Relaxed structures: R-3m Y2C(0001) on P63mc Ru7B3(0001)

4 cells of Y2C(0001) on 1 of Ru7B3(0001), with [2-1-10] along [11-20]; the film is strained by +3.2% and +3.2% in the plane and −2.1% along its normal. The learned potential PET-MAD placed the film on the substrate, for up to three pairs of terminations. DFT then relaxed up to 6 Å on each side of the interface, with the rest of the substrate held and the rest of the film rigid, and the same atoms of each slab alone.

The interface (15 B, 8 C, 35 Ru and 16 Y atoms), relaxed in r2SCAN+rVV10:
74
Lattice="7.4536 0 0 -3.7268 6.455 0 0 0 34.56" pbc="T T F"
B 2.046 1.179 6.755
B 5.413 1.178 6.757
B 3.731 4.094 6.757
Ru 0.003 1.609 6.979
Ru -2.332 5.648 6.98
Ru 2.337 5.647 6.981
Ru 3.727 0.47 7.609
Ru 2.274 2.991 7.608
Ru 5.185 2.991 7.606
Ru 0.003 4.304 7.676
B 0.001 2.462 8.846
B -1.594 5.22 8.846
B 1.595 5.223 8.846
Ru 1.399 0.806 9.138
Ru 6.054 0.808 9.137
Ru 3.728 4.838 9.139
Ru 3.724 2.15 9.942
Ru -1.411 3.486 10.037
Ru 1.411 3.488 10.037
Ru -0.001 5.93 10.038
B 2.124 1.225 11.114
B 5.33 1.225 11.113
B 3.726 4.003 11.114
Ru 0 1.571 11.543
Ru -2.366 5.67 11.543
Ru 2.366 5.67 11.543
Ru 3.729 0.563 12.369
Ru 2.351 2.946 12.367
Ru 5.103 2.943 12.369
Ru -0.004 4.305 12.363
B 0.001 2.452 13.488
B -1.606 5.231 13.493
B 1.604 5.23 13.488
Ru 1.393 0.805 13.836
Ru 6.061 0.805 13.841
Ru 3.727 4.847 13.836
Ru 3.727 2.154 14.73
Ru -1.44 3.47 14.716
Ru 1.441 3.472 14.716
Ru 0.002 5.969 14.717
B 2.105 1.216 15.952
B 5.35 1.217 15.953
B 3.728 4.027 15.952
Ru 0.001 1.617 16.059
Ru -2.326 5.648 16.056
Ru 2.327 5.647 16.058
Ru 0.002 4.305 16.727
Ru 3.727 0.488 17.074
Ru 2.285 2.987 17.073
Ru 5.171 2.987 17.074
Y 0.002 2.203 19.104
Y -1.825 5.365 19.101
Y 1.828 5.365 19.102
Y 3.728 2.159 19.337
C 1.845 1.073 20.62
C 5.612 1.073 20.62
C 0.001 4.311 20.606
C 3.728 4.335 20.618
Y 0.002 0.008 21.797
Y -1.833 3.253 21.816
Y 1.836 3.253 21.816
Y 0.002 6.429 21.816
Y 1.872 1.081 25.184
Y 5.599 1.081 25.184
Y 0.008 4.308 25.184
Y 3.735 4.308 25.184
C 0.006 -0.001 26.557
C 3.733 -0.001 26.557
C -1.858 3.227 26.557
C 1.869 3.227 26.557
Y 0.007 2.152 27.793
Y 3.734 2.152 27.793
Y -1.856 5.38 27.793
Y 1.871 5.38 27.793

The strained slab of R-3m Y2C(0001) alone (8 C and 16 Y atoms), relaxed in r2SCAN+rVV10:
24
Lattice="7.4536 0 0 -3.7268 6.455 0 0 0 21.6" pbc="T T F"
Y 0.01 2.159 6.599
Y 3.737 2.159 6.599
Y -1.853 5.386 6.599
Y 1.874 5.386 6.599
C 1.869 1.085 7.737
C 5.596 1.085 7.737
C 0.006 4.313 7.737
C 3.732 4.313 7.737
Y 0.007 0.009 9.206
Y 3.734 0.009 9.206
Y -1.856 3.236 9.206
Y 1.871 3.236 9.206
Y 1.854 1.081 12.476
Y 5.581 1.081 12.476
Y -0.009 4.308 12.476
Y 3.717 4.308 12.476
C 3.715 0 13.849
C 7.442 0 13.849
C 1.851 3.227 13.849
C 5.578 3.227 13.849
Y -0.011 2.152 15.085
Y 3.716 2.152 15.085
Y -1.874 5.38 15.085
Y 1.853 5.38 15.085

The interface (15 B, 8 C, 35 Ru and 16 Y atoms), relaxed in r2SCAN+rVV10:
74
Lattice="7.4536 0 0 -3.7268 6.455 0 0 0 34.56" pbc="T T F"
Ru 3.722 2.145 6.759
Ru -1.298 3.55 6.831
Ru 1.302 3.549 6.831
Ru 0.004 5.793 6.831
B 2.018 1.162 7.411
B 5.436 1.162 7.404
B 3.728 4.12 7.408
Ru 0 1.593 8.085
Ru -2.344 5.653 8.085
Ru 2.346 5.654 8.086
Ru 3.727 0.63 8.971
Ru 2.413 2.906 8.973
Ru 5.037 2.905 8.97
Ru -0.006 4.303 8.989
B 0.001 2.413 10.037
B -1.639 5.246 10.042
B 1.634 5.247 10.037
Ru 1.386 0.799 10.457
Ru 6.066 0.799 10.457
Ru 3.726 4.852 10.458
Ru 3.725 2.151 11.286
Ru -1.373 3.508 11.296
Ru 1.368 3.511 11.298
Ru -0.002 5.885 11.3
B 2.131 1.228 12.427
B 5.322 1.229 12.425
B 3.728 3.994 12.428
Ru 0 1.6 12.774
Ru -2.336 5.65 12.776
Ru 2.339 5.652 12.774
Ru 3.728 0.485 13.641
Ru 2.285 2.983 13.641
Ru 5.17 2.982 13.64
Ru 0.002 4.302 13.642
B 0.002 2.48 14.799
B -1.575 5.213 14.804
B 1.579 5.213 14.802
Ru 1.414 0.815 14.966
Ru 6.041 0.815 14.967
Ru 3.728 4.821 14.965
Ru 3.729 2.15 16.134
Ru -1.46 3.456 16.079
Ru 1.461 3.458 16.077
Ru 0.002 5.992 16.081
B 2.115 1.219 17.043
B 5.344 1.218 17.043
B 3.728 4.014 17.044
Ru 0.003 1.575 17.085
Ru -2.356 5.663 17.082
Ru 2.363 5.664 17.084
Y 3.73 0.016 19.172
Y 1.881 3.218 19.172
Y 5.579 3.218 19.172
Y -3.723 6.453 19.475
C 3.729 2.151 20.564
C 0.002 2.181 20.729
C -1.835 5.364 20.729
C 1.839 5.364 20.73
Y 1.905 1.097 21.909
Y 5.555 1.097 21.909
Y 0.002 4.303 21.913
Y 3.73 4.258 21.909
Y 0.004 2.15 25.272
Y 3.731 2.15 25.272
Y -1.859 5.377 25.272
Y 1.867 5.377 25.272
C 1.865 1.069 26.645
C 5.591 1.069 26.645
C 0.001 4.296 26.645
C 3.728 4.296 26.645
Y -1.861 3.222 27.881
Y 1.866 3.222 27.881
Y -3.724 6.449 27.881
Y 0.003 6.449 27.881
